Relaxed structures: Zr3Ti3Ge2As

Biaxial strain was applied to Zr3Ti3Ge2As in the (0001) plane. Positive strain is tensile. Indices refer to the conventional cell of the ordered crystal (P-62m). The atoms and the rest of the lattice relaxed, so that the only stress is the imposed one.

Zr3Ti3Ge2As (P-62m), relaxed in r2SCAN+D3(BJ):
{"group": "P-62m", "cell": {"a": 7.007, "c": 3.735}, "sites": [["As", "1a", 0, 0, 0], ["Ge", "2d", "1/3", "2/3", 0.5], ["Ti", "3g", 0, 0.2484, 0.5], ["Zr", "3f", 0, 0.5948, 0]]}

Zr3Ti3Ge2As (P-62m), relaxed in HISS:
{"group": "P-62m", "cell": {"a": 6.959, "c": 3.781}, "sites": [["As", "1a", 0, 0, 0], ["Ge", "2d", "1/3", "2/3", 0.5], ["Ti", "3g", 0, 0.2435, 0.5], ["Zr", "3f", 0, 0.5957, 0]]}

Zr3Ti3Ge2As (P-62m), -1% biaxial strain in the (0001) plane, relaxed in r2SCAN:
{"group": "P-62m", "cell": {"a": 6.971, "c": 3.805}, "sites": [["As", "1a", 0, 0, 0], ["Ge", "2d", "1/3", "2/3", 0.5], ["Ti", "3g", 0, 0.2459, 0.5], ["Zr", "3f", 0, 0.594, 0]]}

Zr3Ti3Ge2As (P-62m), -1% biaxial strain in the (0001) plane, relaxed in PBEsol:
{"group": "P-62m", "cell": {"a": 6.925, "c": 3.753}, "sites": [["As", "1a", 0, 0, 0], ["Ge", "2d", "1/3", "2/3", 0.5], ["Ti", "3g", 0, 0.2473, 0.5], ["Zr", "3f", 0, 0.5939, 0]]}

Zr3Ti3Ge2As (P-62m), -1% biaxial strain in the (0001) plane, relaxed in r2SCAN+D3(BJ):
{"group": "P-62m", "cell": {"a": 6.937, "c": 3.778}, "sites": [["As", "1a", 0, 0, 0], ["Ge", "2d", "1/3", "2/3", 0.5], ["Ti", "3g", 0, 0.2464, 0.5], ["Zr", "3f", 0, 0.5938, 0]]}

Zr3Ti3Ge2As (P-62m), -1% biaxial strain in the (0001) plane, relaxed in HISS:
{"group": "P-62m", "cell": {"a": 6.891, "c": 3.813}, "sites": [["As", "1a", 0, 0, 0], ["Ge", "2d", "1/3", "2/3", 0.5], ["Ti", "3g", 0, 0.2422, 0.5], ["Zr", "3f", 0, 0.5946, 0]]}

Zr3Ti3Ge2As (P-62m), -1% biaxial strain in the (0001) plane, relaxed in HSE06:
{"group": "P-62m", "cell": {"a": 6.918, "c": 3.816}, "sites": [["As", "1a", 0, 0, 0], ["Ge", "2d", "1/3", "2/3", 0.5], ["Ti", "3g", 0, 0.2432, 0.5], ["Zr", "3f", 0, 0.5944, 0]]}

Zr3Ti3Ge2As (P-62m), +1% biaxial strain in the (0001) plane, relaxed in r2SCAN:
{"group": "P-62m", "cell": {"a": 7.112, "c": 3.722}, "sites": [["As", "1a", 0, 0, 0], ["Ge", "2d", "1/3", "2/3", 0.5], ["Ti", "3g", 0, 0.2496, 0.5], ["Zr", "3f", 0, 0.5958, 0]]}

Zr3Ti3Ge2As (P-62m), +1% biaxial strain in the (0001) plane, relaxed in PBEsol:
{"group": "P-62m", "cell": {"a": 7.065, "c": 3.675}, "sites": [["As", "1a", 0, 0, 0], ["Ge", "2d", "1/3", "2/3", 0.5], ["Ti", "3g", 0, 0.2507, 0.5], ["Zr", "3f", 0, 0.5961, 0]]}

Zr3Ti3Ge2As (P-62m), +1% biaxial strain in the (0001) plane, relaxed in r2SCAN+D3(BJ):
{"group": "P-62m", "cell": {"a": 7.077, "c": 3.696}, "sites": [["As", "1a", 0, 0, 0], ["Ge", "2d", "1/3", "2/3", 0.5], ["Ti", "3g", 0, 0.2501, 0.5], ["Zr", "3f", 0, 0.5957, 0]]}

Zr3Ti3Ge2As (P-62m), +1% biaxial strain in the (0001) plane, relaxed in HISS:
{"group": "P-62m", "cell": {"a": 7.03, "c": 3.746}, "sites": [["As", "1a", 0, 0, 0], ["Ge", "2d", "1/3", "2/3", 0.5], ["Ti", "3g", 0, 0.245, 0.5], ["Zr", "3f", 0, 0.5965, 0]]}

Zr3Ti3Ge2As (P-62m), +1% biaxial strain in the (0001) plane, relaxed in HSE06:
{"group": "P-62m", "cell": {"a": 7.057, "c": 3.734}, "sites": [["As", "1a", 0, 0, 0], ["Ge", "2d", "1/3", "2/3", 0.5], ["Ti", "3g", 0, 0.247, 0.5], ["Zr", "3f", 0, 0.5963, 0]]}

Zr3Ti3Ge2As (P-62m), +2% biaxial strain in the (0001) plane, relaxed in r2SCAN:
{"group": "P-62m", "cell": {"a": 7.182, "c": 3.687}, "sites": [["As", "1a", 0, 0, 0], ["Ge", "2d", "1/3", "2/3", 0.5], ["Ti", "3g", 0, 0.2511, 0.5], ["Zr", "3f", 0, 0.5966, 0]]}

Zr3Ti3Ge2As (P-62m), +2% biaxial strain in the (0001) plane, relaxed in PBEsol:
{"group": "P-62m", "cell": {"a": 7.135, "c": 3.641}, "sites": [["As", "1a", 0, 0, 0], ["Ge", "2d", "1/3", "2/3", 0.5], ["Ti", "3g", 0, 0.2521, 0.5], ["Zr", "3f", 0, 0.597, 0]]}

Zr3Ti3Ge2As (P-62m), +2% biaxial strain in the (0001) plane, relaxed in r2SCAN+D3(BJ):
{"group": "P-62m", "cell": {"a": 7.147, "c": 3.662}, "sites": [["As", "1a", 0, 0, 0], ["Ge", "2d", "1/3", "2/3", 0.5], ["Ti", "3g", 0, 0.2516, 0.5], ["Zr", "3f", 0, 0.5965, 0]]}

Zr3Ti3Ge2As (P-62m), +2% biaxial strain in the (0001) plane, relaxed in HISS:
{"group": "P-62m", "cell": {"a": 7.099, "c": 3.697}, "sites": [["As", "1a", 0, 0, 0], ["Ge", "2d", "1/3", "2/3", 0.5], ["Ti", "3g", 0, 0.2475, 0.5], ["Zr", "3f", 0, 0.5971, 0]]}

Zr3Ti3Ge2As (P-62m), +2% biaxial strain in the (0001) plane, relaxed in HSE06:
{"group": "P-62m", "cell": {"a": 7.127, "c": 3.694}, "sites": [["As", "1a", 0, 0, 0], ["Ge", "2d", "1/3", "2/3", 0.5], ["Ti", "3g", 0, 0.2489, 0.5], ["Zr", "3f", 0, 0.597, 0]]}

Zr3Ti3Ge2As (P-62m), +2% biaxial strain in the (0001) plane, other dimensions held, relaxed in r2SCAN:
{"group": "P-62m", "cell": {"a": 7.182, "c": 3.762}, "sites": [["As", "1a", 0, 0, 0], ["Ge", "2d", "1/3", "2/3", 0.5], ["Ti", "3g", 0, 0.249, 0.5], ["Zr", "3f", 0, 0.5961, 0]]}

Zr3Ti3Ge2As (P-62m), +2% biaxial strain in the (0001) plane, other dimensions held, relaxed in PBEsol:
{"group": "P-62m", "cell": {"a": 7.135, "c": 3.711}, "sites": [["As", "1a", 0, 0, 0], ["Ge", "2d", "1/3", "2/3", 0.5], ["Ti", "3g", 0, 0.2501, 0.5], ["Zr", "3f", 0, 0.5964, 0]]}

Zr3Ti3Ge2As (P-62m), +2% biaxial strain in the (0001) plane, other dimensions held, relaxed in r2SCAN+D3(BJ):
{"group": "P-62m", "cell": {"a": 7.147, "c": 3.735}, "sites": [["As", "1a", 0, 0, 0], ["Ge", "2d", "1/3", "2/3", 0.5], ["Ti", "3g", 0, 0.2495, 0.5], ["Zr", "3f", 0, 0.5959, 0]]}

Zr3Ti3Ge2As (P-62m), +2% biaxial strain in the (0001) plane, other dimensions held, relaxed in HISS:
{"group": "P-62m", "cell": {"a": 7.099, "c": 3.78}, "sites": [["As", "1a", 0, 0, 0], ["Ge", "2d", "1/3", "2/3", 0.5], ["Ti", "3g", 0, 0.2443, 0.5], ["Zr", "3f", 0, 0.5972, 0]]}

Zr3Ti3Ge2As (P-62m), +2% biaxial strain in the (0001) plane, other dimensions held, relaxed in HSE06:
{"group": "P-62m", "cell": {"a": 7.127, "c": 3.781}, "sites": [["As", "1a", 0, 0, 0], ["Ge", "2d", "1/3", "2/3", 0.5], ["Ti", "3g", 0, 0.2458, 0.5], ["Zr", "3f", 0, 0.5968, 0]]}
